Relaxed structures from a DFT study of these cases:
- a 2-atom In cluster on bare monoclinic HfO2(-111)
- a single In adatom on bare monoclinic HfO2(-111)
- a 3-atom In cluster on bare monoclinic HfO2(-111)
- a 4-atom In cluster on bare monoclinic HfO2(-111)
- a 5-atom In cluster on bare monoclinic HfO2(-111)
- a 6-atom In cluster on bare monoclinic HfO2(-111)

They can include metastable forms and reference structures, such as a clean host or a free molecule. Learned potentials proposed many of the starting structures, and made any amorphous part.

A slab (Hf36In5O72, net moment 1 μB), relaxed in PBEsol with the first 36 atoms held:
113
Lattice="11.8704 0 0 -4.9449 11.0328 0 0 0 27.3" pbc="T T F"
O 7.924 3.174 2
O 2.319 6.852 2
O -3.286 10.529 2
O 10.59 0.416 2.448
O 4.985 4.093 2.448
O -0.62 7.771 2.448
O 4.385 0.5 2.553
O -1.22 4.177 2.553
O 5.045 7.855 2.553
O 8.164 0.628 2.949
Hf 9.442 2.306 2.904
O 2.559 4.306 2.949
Hf 3.837 5.984 2.904
O -3.046 7.983 2.949
Hf -1.768 9.662 2.904
O 1.771 1.988 3.136
O 8.036 5.665 3.136
O 2.431 9.343 3.136
Hf 3.79 2.556 3.16
Hf -1.815 6.234 3.16
Hf 4.451 9.911 3.16
Hf 6.25 0.095 3.445
Hf 0.579 0.316 3.425
Hf 0.645 3.772 3.445
Hf 6.844 3.994 3.425
Hf 6.91 7.45 3.445
Hf 1.239 7.671 3.425
O 5.826 2.098 3.943
O 0.221 5.776 3.943
O 6.486 9.454 3.943
O -0.571 2.208 4.154
O 5.695 5.886 4.154
O 0.09 9.564 4.154
O 8.513 3.06 4.492
O 2.908 6.738 4.492
O -2.697 10.416 4.492
O 3.73 2.899 5.138
O -1.869 6.571 5.124
O 4.396 10.243 5.128
O 6.634 0.182 5.497
O 1.036 3.844 5.501
O 7.293 7.538 5.496
O 0.234 0.265 5.725
O 6.493 3.945 5.737
O 0.887 7.62 5.731
Hf 5.47 2.034 6.037
Hf -0.107 5.691 6.035
Hf 6.14 9.369 6.024
O 4.211 0.424 6.186
O -1.389 4.101 6.194
O 4.867 7.785 6.208
Hf -0.284 2.243 6.263
Hf 5.98 5.933 6.297
Hf 0.377 9.599 6.267
Hf 8.533 3.534 6.488
Hf 2.916 7.186 6.501
Hf -2.671 10.883 6.485
O 9.64 1.673 6.559
O 4.044 5.352 6.576
O -1.563 9.03 6.578
Hf 8.373 0.092 6.729
Hf -2.831 7.433 6.732
Hf 2.777 3.778 6.781
O 8.03 5.513 7.044
O 2.421 9.188 7.04
O 1.755 1.831 7.06
O 7.221 1.924 7.276
O 1.623 5.596 7.269
O -3.987 9.275 7.272
O -1.114 6.548 7.617
O 5.184 10.258 7.626
O 4.503 2.863 7.662
O -0.277 2.69 8.284
O 6.028 6.422 8.296
O 0.421 10.096 8.284
O 8.833 3.562 8.608
O 3.207 7.281 8.642
O -2.365 10.921 8.606
O 8.03 0.005 8.81
O -3.176 7.357 8.827
O 2.406 3.671 8.869
Hf 1.45 1.749 9.258
Hf 7.609 1.994 9.33
Hf 7.665 5.435 9.289
Hf 2.128 9.106 9.258
Hf -3.601 9.357 9.32
Hf 2.017 5.688 9.445
O 0.814 7.48 9.515
O 0.238 0.129 9.612
O 6.505 3.764 9.643
Hf -1.185 6.875 9.596
Hf 5.146 10.619 9.586
Hf 4.478 3.2 9.674
Hf -1.204 3.481 9.841
O 0.046 5.137 9.77
O 5.717 1.415 9.87
O 4.079 5.242 9.927
Hf 5.037 7.216 9.915
O 6.377 8.857 9.877
Hf -0.526 10.794 9.868
O 9.486 1.603 10.211
O -1.742 8.97 10.215
O 3.239 1.619 10.319
O -2.366 5.328 10.305
O 3.956 9.113 10.264
O 0.374 2.616 10.787
O 6.66 6.299 10.786
O 0.993 9.819 10.803
In 0.815 7.831 12.119
In 3.249 5.878 12.223
In 1.799 3.183 12.502
In 6.177 5.702 12.956
In 4.527 3.23 13.51

A slab (Hf36In5O72, net moment 1 μB), relaxed in rev-vdW-DF2 with the first 36 atoms held:
113
Lattice="11.8704 0 0 -4.9449 11.0328 0 0 0 27.3" pbc="T T F"
O 7.924 3.174 2
O 2.319 6.852 2
O -3.286 10.529 2
O 10.59 0.416 2.448
O 4.985 4.093 2.448
O -0.62 7.771 2.448
O 4.385 0.5 2.553
O -1.22 4.177 2.553
O 5.045 7.855 2.553
O 8.164 0.628 2.949
Hf 9.442 2.306 2.904
O 2.559 4.306 2.949
Hf 3.837 5.984 2.904
O -3.046 7.983 2.949
Hf -1.768 9.662 2.904
O 1.771 1.988 3.136
O 8.036 5.665 3.136
O 2.431 9.343 3.136
Hf 3.79 2.556 3.16
Hf -1.815 6.234 3.16
Hf 4.451 9.911 3.16
Hf 6.25 0.095 3.445
Hf 0.579 0.316 3.425
Hf 0.645 3.772 3.445
Hf 6.844 3.994 3.425
Hf 6.91 7.45 3.445
Hf 1.239 7.671 3.425
O 5.826 2.098 3.943
O 0.221 5.776 3.943
O 6.486 9.454 3.943
O -0.571 2.208 4.154
O 5.695 5.886 4.154
O 0.09 9.564 4.154
O 8.513 3.06 4.492
O 2.908 6.738 4.492
O -2.697 10.416 4.492
O -1.872 6.571 5.138
O 4.392 10.245 5.143
O 3.724 2.902 5.154
O 6.638 0.182 5.512
O 1.042 3.845 5.516
O 7.298 7.54 5.509
O 0.23 0.262 5.747
O 6.49 3.943 5.757
O 0.883 7.618 5.751
Hf 6.14 9.372 6.047
Hf 5.467 2.038 6.06
Hf -0.103 5.692 6.054
O 4.208 0.423 6.21
O -1.39 4.101 6.217
O 4.864 7.784 6.23
Hf -0.284 2.244 6.288
Hf 5.98 5.933 6.321
Hf 0.376 9.6 6.29
Hf 8.531 3.528 6.509
Hf 2.914 7.179 6.524
Hf -2.675 10.878 6.507
O 9.639 1.667 6.578
O 4.044 5.347 6.601
O -1.566 9.024 6.598
Hf 8.371 0.084 6.757
Hf 2.774 3.769 6.818
Hf -2.835 7.425 6.757
O 1.756 1.828 7.094
O 8.032 5.509 7.073
O 2.419 9.184 7.071
O 7.214 1.919 7.315
O 1.618 5.592 7.31
O -3.996 9.269 7.314
O 4.505 2.854 7.705
O -1.108 6.542 7.655
O 5.188 10.248 7.672
O -0.292 2.67 8.328
O 6.027 6.421 8.335
O 0.407 10.076 8.328
O 8.838 3.561 8.644
O -2.364 10.91 8.642
O 3.205 7.279 8.686
O 8.029 -0.001 8.853
O 2.402 3.666 8.925
O -3.172 7.351 8.869
Hf 1.444 1.746 9.313
Hf 7.666 5.434 9.344
Hf 2.118 9.104 9.309
Hf 7.605 1.99 9.382
Hf -3.602 9.348 9.378
Hf 2.013 5.688 9.517
Hf -1.175 6.867 9.638
O 0.813 7.482 9.605
Hf 5.139 10.61 9.647
O 0.235 0.121 9.676
Hf 4.474 3.193 9.74
O 6.505 3.763 9.703
O 0.043 5.125 9.811
O 5.713 1.406 9.915
Hf -1.21 3.469 9.905
O 6.373 8.844 9.935
Hf -0.537 10.79 9.927
O 4.083 5.234 9.991
Hf 5.032 7.204 9.971
O 9.473 1.597 10.29
O -1.745 8.956 10.303
O 3.941 9.104 10.348
O 3.229 1.601 10.393
O -2.369 5.327 10.386
O 0.373 2.61 10.851
O 6.663 6.3 10.853
O 1.005 9.841 10.869
In 3.24 5.819 12.331
In 0.938 8.023 12.408
In 1.802 3.086 12.661
In 6.236 5.628 13.042
In 4.661 3.067 13.547

A slab (Hf36In6O72), relaxed in r2SCAN+rVV10 with the first 36 atoms held:
114
Lattice="11.8704 0 0 -4.9449 11.0328 0 0 0 27.3" pbc="T T F"
O 7.924 3.174 2
O 2.319 6.852 2
O -3.286 10.529 2
O 10.59 0.416 2.448
O 4.985 4.093 2.448
O -0.62 7.771 2.448
O 4.385 0.5 2.553
O -1.22 4.177 2.553
O 5.045 7.855 2.553
O 8.164 0.628 2.949
Hf 9.442 2.306 2.904
O 2.559 4.306 2.949
Hf 3.837 5.984 2.904
O -3.046 7.983 2.949
Hf -1.768 9.662 2.904
O 1.771 1.988 3.136
O 8.036 5.665 3.136
O 2.431 9.343 3.136
Hf 3.79 2.556 3.16
Hf -1.815 6.234 3.16
Hf 4.451 9.911 3.16
Hf 6.25 0.095 3.445
Hf 0.579 0.316 3.425
Hf 0.645 3.772 3.445
Hf 6.844 3.994 3.425
Hf 6.91 7.45 3.445
Hf 1.239 7.671 3.425
O 5.826 2.098 3.943
O 0.221 5.776 3.943
O 6.486 9.454 3.943
O -0.571 2.208 4.154
O 5.695 5.886 4.154
O 0.09 9.564 4.154
O 8.513 3.06 4.492
O 2.908 6.738 4.492
O -2.697 10.416 4.492
O 3.734 2.879 5.127
O -1.871 6.572 5.136
O 4.397 10.26 5.131
O 6.636 0.174 5.503
O 1.027 3.86 5.495
O 7.297 7.521 5.503
O 0.228 0.266 5.731
O 6.497 3.941 5.727
O 0.891 7.62 5.74
Hf 5.497 2.017 6.04
Hf -0.127 5.704 6.03
Hf 6.144 9.388 6.048
O 4.223 0.427 6.247
O -1.394 4.104 6.197
O 4.884 7.78 6.209
Hf -0.289 2.242 6.264
Hf 5.975 5.917 6.266
Hf 0.38 9.601 6.301
Hf 8.534 3.514 6.494
O 4.026 5.357 6.546
Hf 2.934 7.215 6.487
Hf -2.675 10.864 6.496
O 9.651 1.678 6.588
O -1.568 9.022 6.564
Hf 2.769 3.767 6.72
Hf 8.375 0.083 6.761
Hf -2.841 7.449 6.757
O 1.765 1.829 7.036
O 2.445 9.192 7.049
O 8.02 5.503 7.055
O 7.228 1.922 7.281
O 1.612 5.605 7.28
O -3.978 9.278 7.265
O 4.519 2.936 7.612
O 5.149 10.234 7.64
O -1.095 6.542 7.652
O -0.222 2.761 8.273
O 5.981 6.333 8.297
O 0.416 9.982 8.309
O 8.825 3.586 8.64
O 3.223 7.24 8.612
O -2.381 10.95 8.65
O 2.434 3.683 8.811
O -3.201 7.335 8.844
O 3.084 11.03 8.87
Hf 1.432 1.752 9.247
Hf 7.701 5.426 9.258
Hf 2.008 5.671 9.335
Hf 2.077 9.105 9.309
Hf 7.62 1.998 9.417
Hf -3.614 9.354 9.414
O 0.179 0.12 9.47
Hf 4.476 3.26 9.576
O 6.485 3.793 9.646
Hf -1.117 6.853 9.62
Hf 5.102 10.565 9.645
O 5.62 1.447 9.662
O 0.913 7.435 9.713
O 6.322 8.797 9.742
Hf -1.194 3.436 9.858
O 0.104 5.099 9.86
Hf 5.06 7.156 9.859
Hf -0.594 10.85 9.892
O -1.537 8.872 9.964
O 9.571 1.611 10.127
O 3.876 5.29 10.227
O 3.243 1.771 10.321
O 3.914 8.986 10.331
O -2.371 5.334 10.377
O 0.323 2.478 10.791
O 6.652 6.3 10.798
O 1.065 10.002 10.809
In -2.405 9.152 12.171
In 0.135 0.592 12.262
In 6.557 1.119 12.252
In 8.019 6.29 12.644
In 3.189 1.17 12.689
In 0.355 9.706 13.063

A slab (Hf36In6O72), relaxed in r2SCAN+rVV10 with the first 36 atoms held:
114
Lattice="11.8704 0 0 -4.9449 11.0328 0 0 0 27.3" pbc="T T F"
O 7.924 3.174 2
O 2.319 6.852 2
O -3.286 10.529 2
O 10.59 0.416 2.448
O 4.985 4.093 2.448
O -0.62 7.771 2.448
O 4.385 0.5 2.553
O -1.22 4.177 2.553
O 5.045 7.855 2.553
O 8.164 0.628 2.949
Hf 9.442 2.306 2.904
O 2.559 4.306 2.949
Hf 3.837 5.984 2.904
O -3.046 7.983 2.949
Hf -1.768 9.662 2.904
O 1.771 1.988 3.136
O 8.036 5.665 3.136
O 2.431 9.343 3.136
Hf 3.79 2.556 3.16
Hf -1.815 6.234 3.16
Hf 4.451 9.911 3.16
Hf 6.25 0.095 3.445
Hf 0.579 0.316 3.425
Hf 0.645 3.772 3.445
Hf 6.844 3.994 3.425
Hf 6.91 7.45 3.445
Hf 1.239 7.671 3.425
O 5.826 2.098 3.943
O 0.221 5.776 3.943
O 6.486 9.454 3.943
O -0.571 2.208 4.154
O 5.695 5.886 4.154
O 0.09 9.564 4.154
O 8.513 3.06 4.492
O 2.908 6.738 4.492
O -2.697 10.416 4.492
O 3.738 2.887 5.125
O -1.873 6.575 5.137
O 4.401 10.265 5.132
O 6.637 0.174 5.502
O 1.027 3.86 5.493
O 7.3 7.525 5.505
O 0.227 0.264 5.734
O 6.498 3.946 5.73
O 0.891 7.623 5.736
Hf 5.499 2.018 6.037
Hf -0.129 5.704 6.027
Hf 6.146 9.386 6.049
O 4.22 0.428 6.234
O -1.395 4.105 6.192
O 4.88 7.781 6.186
Hf -0.29 2.242 6.263
Hf 5.981 5.921 6.273
Hf 0.376 9.602 6.296
Hf 8.532 3.522 6.502
Hf 2.935 7.22 6.481
Hf -2.675 10.864 6.495
O 9.654 1.675 6.595
O 4.032 5.36 6.563
O -1.571 9.023 6.569
Hf 2.77 3.77 6.714
Hf 8.375 0.084 6.76
Hf -2.845 7.444 6.766
O 1.768 1.83 7.031
O 2.439 9.196 7.049
O 8.023 5.507 7.071
O 7.226 1.923 7.277
O 1.612 5.608 7.27
O -3.984 9.277 7.28
O 4.517 2.924 7.61
O -1.09 6.545 7.649
O 5.148 10.21 7.653
O -0.212 2.777 8.265
O 5.999 6.399 8.29
O 0.416 10.006 8.303
O 8.833 3.567 8.636
O 3.218 7.249 8.601
O -2.366 10.957 8.649
O 2.44 3.69 8.803
O 8.031 0.013 8.866
O -3.193 7.35 8.858
Hf 1.436 1.76 9.238
Hf 7.706 5.455 9.317
Hf 2.009 5.675 9.323
Hf 2.076 9.116 9.3
O 0.183 0.128 9.431
Hf 7.631 2.009 9.41
Hf -3.595 9.367 9.419
Hf 4.481 3.273 9.567
O 6.483 3.81 9.613
Hf -1.106 6.848 9.617
Hf 5.11 10.585 9.647
O 5.633 1.461 9.689
O 0.918 7.443 9.704
Hf -1.194 3.45 9.847
Hf 5.031 7.156 9.848
O 0.13 5.099 9.861
O 6.354 8.82 9.887
Hf -0.585 10.862 9.886
O -1.536 8.876 9.978
O 9.576 1.609 10.14
O 3.882 5.304 10.21
O 3.251 1.784 10.31
O -2.325 5.314 10.315
O 3.912 9.003 10.298
O 0.329 2.478 10.786
O 6.625 6.306 10.794
O 1.062 10.008 10.806
In -2.274 9.177 12.204
In 0.172 0.654 12.282
In 6.481 1.283 12.26
In 6.829 7.912 12.529
In 3.196 1.191 12.665
In 0.477 9.74 13.069

A slab (Hf36In6O72), relaxed in r2SCAN+rVV10 with the first 36 atoms held:
114
Lattice="11.8704 0 0 -4.9449 11.0328 0 0 0 27.3" pbc="T T F"
O 7.924 3.174 2
O 2.319 6.852 2
O -3.286 10.529 2
O 10.59 0.416 2.448
O 4.985 4.093 2.448
O -0.62 7.771 2.448
O 4.385 0.5 2.553
O -1.22 4.177 2.553
O 5.045 7.855 2.553
O 8.164 0.628 2.949
Hf 9.442 2.306 2.904
O 2.559 4.306 2.949
Hf 3.837 5.984 2.904
O -3.046 7.983 2.949
Hf -1.768 9.662 2.904
O 1.771 1.988 3.136
O 8.036 5.665 3.136
O 2.431 9.343 3.136
Hf 3.79 2.556 3.16
Hf -1.815 6.234 3.16
Hf 4.451 9.911 3.16
Hf 6.25 0.095 3.445
Hf 0.579 0.316 3.425
Hf 0.645 3.772 3.445
Hf 6.844 3.994 3.425
Hf 6.91 7.45 3.445
Hf 1.239 7.671 3.425
O 5.826 2.098 3.943
O 0.221 5.776 3.943
O 6.486 9.454 3.943
O -0.571 2.208 4.154
O 5.695 5.886 4.154
O 0.09 9.564 4.154
O 8.513 3.06 4.492
O 2.908 6.738 4.492
O -2.697 10.416 4.492
O 3.729 2.904 5.136
O -1.869 6.571 5.124
O 4.4 10.247 5.131
O 6.636 0.177 5.501
O 1.034 3.841 5.501
O 7.294 7.538 5.496
O 0.239 0.27 5.731
O 6.494 3.947 5.733
O 0.885 7.62 5.737
Hf 5.472 2.038 6.038
Hf -0.1 5.697 6.039
Hf 6.143 9.377 6.032
O 4.216 0.429 6.189
O -1.381 4.101 6.205
O 4.872 7.788 6.212
Hf -0.288 2.241 6.271
Hf 5.973 5.931 6.288
Hf 0.382 9.596 6.277
Hf 8.54 3.53 6.478
Hf 2.92 7.194 6.514
Hf -2.663 10.891 6.487
O 9.639 1.672 6.561
O 4.046 5.354 6.583
O -1.567 9.032 6.583
Hf 8.37 0.076 6.738
Hf -2.834 7.438 6.723
Hf 2.771 3.78 6.777
O 8.025 5.512 7.044
O 2.43 9.184 7.05
O 1.76 1.839 7.075
O 7.229 1.929 7.268
O 1.624 5.596 7.267
O -3.987 9.281 7.274
O 4.503 2.882 7.647
O -1.126 6.543 7.616
O 5.196 10.262 7.641
O -0.272 2.665 8.303
O 6.033 6.437 8.295
O 0.413 10.092 8.277
O 8.85 3.578 8.6
O -2.392 10.938 8.612
O 3.237 7.24 8.662
O 8.041 0.014 8.82
O -3.173 7.362 8.823
O 2.417 3.685 8.881
Hf 1.458 1.751 9.279
Hf 7.607 2 9.322
Hf 7.698 5.446 9.264
Hf 2.071 9.126 9.337
Hf -3.599 9.362 9.326
Hf 2.014 5.696 9.469
O 0.823 7.483 9.453
O 6.522 3.791 9.568
Hf -1.146 6.902 9.578
Hf 5.14 10.612 9.605
O 0.242 0.133 9.676
Hf 4.495 3.205 9.653
O 5.713 1.444 9.798
Hf -1.232 3.49 9.828
O 0.043 5.135 9.752
Hf 5.033 7.209 9.881
O 6.374 8.835 9.851
Hf -0.515 10.808 9.88
O 4.079 5.218 10.064
O 9.486 1.626 10.222
O -1.739 8.962 10.21
O 3.249 1.644 10.331
O -2.358 5.345 10.312
O 3.957 9.098 10.274
O 0.362 2.651 10.824
O 6.64 6.265 10.804
O 0.989 9.921 10.776
In 2.904 6.253 12.299
In 1.334 3.717 12.455
In 6.009 5.233 12.628
In 4.376 2.879 13.009
In 4.46 6.542 14.757
In 2.604 4.203 14.92

A slab (Hf36In6O72), relaxed in r2SCAN+rVV10 with the first 36 atoms held:
114
Lattice="11.8704 0 0 -4.9449 11.0328 0 0 0 27.3" pbc="T T F"
O 7.924 3.174 2
O 2.319 6.852 2
O -3.286 10.529 2
O 10.59 0.416 2.448
O 4.985 4.093 2.448
O -0.62 7.771 2.448
O 4.385 0.5 2.553
O -1.22 4.177 2.553
O 5.045 7.855 2.553
O 8.164 0.628 2.949
Hf 9.442 2.306 2.904
O 2.559 4.306 2.949
Hf 3.837 5.984 2.904
O -3.046 7.983 2.949
Hf -1.768 9.662 2.904
O 1.771 1.988 3.136
O 8.036 5.665 3.136
O 2.431 9.343 3.136
Hf 3.79 2.556 3.16
Hf -1.815 6.234 3.16
Hf 4.451 9.911 3.16
Hf 6.25 0.095 3.445
Hf 0.579 0.316 3.425
Hf 0.645 3.772 3.445
Hf 6.844 3.994 3.425
Hf 6.91 7.45 3.445
Hf 1.239 7.671 3.425
O 5.826 2.098 3.943
O 0.221 5.776 3.943
O 6.486 9.454 3.943
O -0.571 2.208 4.154
O 5.695 5.886 4.154
O 0.09 9.564 4.154
O 8.513 3.06 4.492
O 2.908 6.738 4.492
O -2.697 10.416 4.492
O 3.734 2.883 5.125
O -1.871 6.574 5.135
O 4.396 10.264 5.13
O 6.638 0.174 5.501
O 1.028 3.861 5.494
O 7.299 7.523 5.502
O 0.227 0.267 5.731
O 6.495 3.942 5.727
O 0.89 7.621 5.74
Hf 5.497 2.016 6.038
Hf -0.126 5.702 6.03
Hf 6.143 9.388 6.048
O 4.221 0.428 6.238
O -1.396 4.105 6.191
O 4.881 7.781 6.199
Hf -0.288 2.241 6.264
Hf 5.977 5.918 6.264
Hf 0.382 9.601 6.3
Hf 8.533 3.515 6.494
Hf 2.934 7.217 6.487
Hf -2.675 10.867 6.495
O 9.654 1.677 6.59
O 4.03 5.357 6.551
O -1.565 9.022 6.567
Hf 2.769 3.77 6.718
Hf 8.377 0.085 6.761
Hf -2.84 7.452 6.756
O 1.767 1.831 7.032
O 2.448 9.192 7.048
O 8.023 5.503 7.052
O 7.228 1.923 7.28
O 1.612 5.606 7.281
O -3.978 9.279 7.265
O 4.516 2.928 7.61
O 5.148 10.228 7.64
O -1.094 6.539 7.652
O -0.218 2.774 8.27
O 5.987 6.35 8.292
O 0.421 9.992 8.306
O 8.831 3.585 8.639
O 3.229 7.241 8.611
O -2.372 10.953 8.645
O 2.435 3.685 8.809
O -3.201 7.338 8.842
O 8.03 0.002 8.87
Hf 1.436 1.752 9.242
Hf 7.704 5.426 9.253
Hf 2.012 5.672 9.335
Hf 2.083 9.105 9.306
O 0.179 0.122 9.445
Hf 7.625 2.002 9.417
Hf -3.609 9.357 9.41
Hf 4.477 3.26 9.572
O 6.482 3.796 9.623
Hf -1.114 6.856 9.62
Hf 5.105 10.568 9.647
O 5.624 1.45 9.665
O 0.914 7.439 9.701
O 6.33 8.801 9.754
Hf -1.187 3.438 9.858
O 0.11 5.103 9.871
Hf 5.067 7.157 9.86
Hf -0.589 10.852 9.889
O -1.531 8.875 9.952
O 9.573 1.613 10.126
O 3.88 5.289 10.224
O 3.243 1.775 10.323
O 3.917 8.988 10.329
O -2.371 5.337 10.373
O 0.324 2.471 10.786
O 6.655 6.292 10.793
O 1.072 10.004 10.807
In 0.129 0.56 12.235
In -2.385 9.108 12.17
In 6.544 1.125 12.254
In 8.057 6.247 12.623
In 3.162 1.144 12.68
In 0.366 9.701 13.061

A slab (Hf36In6O72), relaxed in r2SCAN+rVV10 with the first 36 atoms held:
114
Lattice="11.8704 0 0 -4.9449 11.0328 0 0 0 27.3" pbc="T T F"
O 7.924 3.174 2
O 2.319 6.852 2
O -3.286 10.529 2
O 10.59 0.416 2.448
O 4.985 4.093 2.448
O -0.62 7.771 2.448
O 4.385 0.5 2.553
O -1.22 4.177 2.553
O 5.045 7.855 2.553
O 8.164 0.628 2.949
Hf 9.442 2.306 2.904
O 2.559 4.306 2.949
Hf 3.837 5.984 2.904
O -3.046 7.983 2.949
Hf -1.768 9.662 2.904
O 1.771 1.988 3.136
O 8.036 5.665 3.136
O 2.431 9.343 3.136
Hf 3.79 2.556 3.16
Hf -1.815 6.234 3.16
Hf 4.451 9.911 3.16
Hf 6.25 0.095 3.445
Hf 0.579 0.316 3.425
Hf 0.645 3.772 3.445
Hf 6.844 3.994 3.425
Hf 6.91 7.45 3.445
Hf 1.239 7.671 3.425
O 5.826 2.098 3.943
O 0.221 5.776 3.943
O 6.486 9.454 3.943
O -0.571 2.208 4.154
O 5.695 5.886 4.154
O 0.09 9.564 4.154
O 8.513 3.06 4.492
O 2.908 6.738 4.492
O -2.697 10.416 4.492
O 3.738 2.891 5.123
O -1.872 6.577 5.135
O 4.401 10.268 5.131
O 6.639 0.174 5.5
O 1.029 3.86 5.492
O 7.302 7.527 5.504
O 0.227 0.264 5.734
O 6.496 3.946 5.729
O 0.89 7.624 5.736
Hf 5.5 2.017 6.035
Hf -0.128 5.702 6.027
Hf 6.145 9.385 6.048
O 4.218 0.43 6.225
O -1.397 4.106 6.186
O 4.878 7.783 6.179
Hf -0.289 2.242 6.262
Hf 5.983 5.922 6.271
Hf 0.378 9.603 6.294
Hf 8.531 3.524 6.501
Hf 2.936 7.222 6.481
Hf -2.675 10.867 6.494
O 9.658 1.674 6.596
O 4.036 5.359 6.566
O -1.568 9.024 6.573
Hf 2.771 3.772 6.713
Hf 8.377 0.087 6.759
Hf -2.843 7.446 6.764
O 1.77 1.831 7.028
O 2.443 9.196 7.047
O 8.026 5.507 7.067
O 7.226 1.924 7.275
O 1.613 5.607 7.271
O -3.982 9.277 7.28
O 4.515 2.916 7.61
O -1.09 6.541 7.649
O 5.149 10.207 7.654
O -0.208 2.79 8.262
O 6.002 6.412 8.284
O 0.421 10.02 8.299
O 8.838 3.565 8.632
O 3.223 7.248 8.599
O -2.36 10.96 8.645
O 2.442 3.691 8.803
O 8.033 0.018 8.865
O -3.193 7.352 8.855
Hf 1.44 1.762 9.235
Hf 7.711 5.456 9.314
Hf 2.013 5.676 9.322
Hf 2.082 9.116 9.296
O 0.185 0.13 9.417
Hf 7.636 2.011 9.409
Hf -3.59 9.369 9.412
Hf 4.484 3.274 9.565
O 6.483 3.814 9.597
Hf -1.104 6.849 9.616
Hf 5.112 10.59 9.65
O 5.638 1.465 9.694
O 0.919 7.447 9.69
Hf -1.188 3.454 9.845
Hf 5.035 7.157 9.847
O 0.136 5.103 9.871
O 6.361 8.823 9.895
Hf -0.58 10.864 9.882
O -1.531 8.877 9.967
O 9.58 1.611 10.138
O 3.888 5.305 10.208
O 3.252 1.785 10.31
O -2.322 5.314 10.309
O 3.914 9.006 10.293
O 0.331 2.476 10.78
O 6.632 6.302 10.787
O 1.065 10.005 10.801
In -2.259 9.134 12.201
In 0.168 0.637 12.261
In 6.474 1.287 12.259
In 6.809 7.958 12.489
In 3.176 1.167 12.656
In 0.491 9.735 13.063

A slab (Hf36In6O72), relaxed in r2SCAN+rVV10 with the first 36 atoms held:
114
Lattice="11.8704 0 0 -4.9449 11.0328 0 0 0 27.3" pbc="T T F"
O 7.924 3.174 2
O 2.319 6.852 2
O -3.286 10.529 2
O 10.59 0.416 2.448
O 4.985 4.093 2.448
O -0.62 7.771 2.448
O 4.385 0.5 2.553
O -1.22 4.177 2.553
O 5.045 7.855 2.553
O 8.164 0.628 2.949
Hf 9.442 2.306 2.904
O 2.559 4.306 2.949
Hf 3.837 5.984 2.904
O -3.046 7.983 2.949
Hf -1.768 9.662 2.904
O 1.771 1.988 3.136
O 8.036 5.665 3.136
O 2.431 9.343 3.136
Hf 3.79 2.556 3.16
Hf -1.815 6.234 3.16
Hf 4.451 9.911 3.16
Hf 6.25 0.095 3.445
Hf 0.579 0.316 3.425
Hf 0.645 3.772 3.445
Hf 6.844 3.994 3.425
Hf 6.91 7.45 3.445
Hf 1.239 7.671 3.425
O 5.826 2.098 3.943
O 0.221 5.776 3.943
O 6.486 9.454 3.943
O -0.571 2.208 4.154
O 5.695 5.886 4.154
O 0.09 9.564 4.154
O 8.513 3.06 4.492
O 2.908 6.738 4.492
O -2.697 10.416 4.492
O 3.739 2.893 5.129
O -1.876 6.575 5.137
O 4.397 10.25 5.123
O 6.637 0.183 5.497
O 1.03 3.859 5.501
O 7.301 7.52 5.501
O 0.224 0.268 5.737
O 6.497 3.943 5.729
O 0.888 7.623 5.739
Hf 5.483 2.019 6.032
Hf -0.131 5.714 6.038
Hf 6.165 9.375 6.037
O 4.213 0.431 6.206
O -1.391 4.104 6.201
O 4.881 7.78 6.198
Hf -0.283 2.245 6.289
Hf 5.976 5.918 6.263
Hf 0.373 9.608 6.296
Hf 8.544 3.527 6.486
Hf 2.934 7.211 6.485
Hf -2.681 10.868 6.501
O 9.644 1.674 6.58
O 4.032 5.349 6.557
O -1.557 9.029 6.572
Hf 8.375 0.079 6.725
Hf 2.767 3.763 6.732
Hf -2.833 7.46 6.777
O 1.777 1.831 7.036
O 2.432 9.188 7.043
O 8.02 5.508 7.06
O 7.221 1.925 7.281
O 1.615 5.606 7.281
O -3.975 9.28 7.262
O 4.53 2.901 7.637
O 5.147 10.225 7.612
O -1.098 6.551 7.655
O -0.234 2.715 8.3
O 5.971 6.343 8.293
O 0.439 10.107 8.295
O 8.838 3.562 8.617
O 3.235 7.244 8.611
O -2.377 10.953 8.646
O 8.043 0.004 8.825
O 2.433 3.686 8.815
O -3.212 7.354 8.861
Hf 7.692 5.433 9.246
Hf 1.457 1.735 9.268
Hf 7.612 1.993 9.333
Hf 2.005 5.669 9.335
Hf 2.085 9.121 9.282
O 0.172 0.126 9.483
Hf -3.593 9.378 9.454
Hf 4.482 3.255 9.6
O 6.503 3.804 9.637
Hf -1.114 6.899 9.65
O 0.916 7.452 9.65
Hf 5.123 10.567 9.574
O 6.316 8.811 9.74
Hf 5.053 7.169 9.849
O 5.718 1.486 9.867
Hf -1.219 3.463 9.898
O 0.107 5.107 9.866
O -1.507 8.898 9.899
Hf -0.569 10.881 9.911
O 9.491 1.59 10.22
O 3.88 5.289 10.228
O 3.295 1.748 10.281
O -2.373 5.319 10.286
O 3.916 9.021 10.313
O 0.382 2.515 10.789
O 6.654 6.324 10.791
O 1.054 9.962 10.796
In -2.383 9.582 12.226
In 7.951 7.029 12.52
In -1.707 4.981 12.73
In 0.614 8.963 12.772
In 0.051 2.25 12.942
In -1.514 7.454 14.274
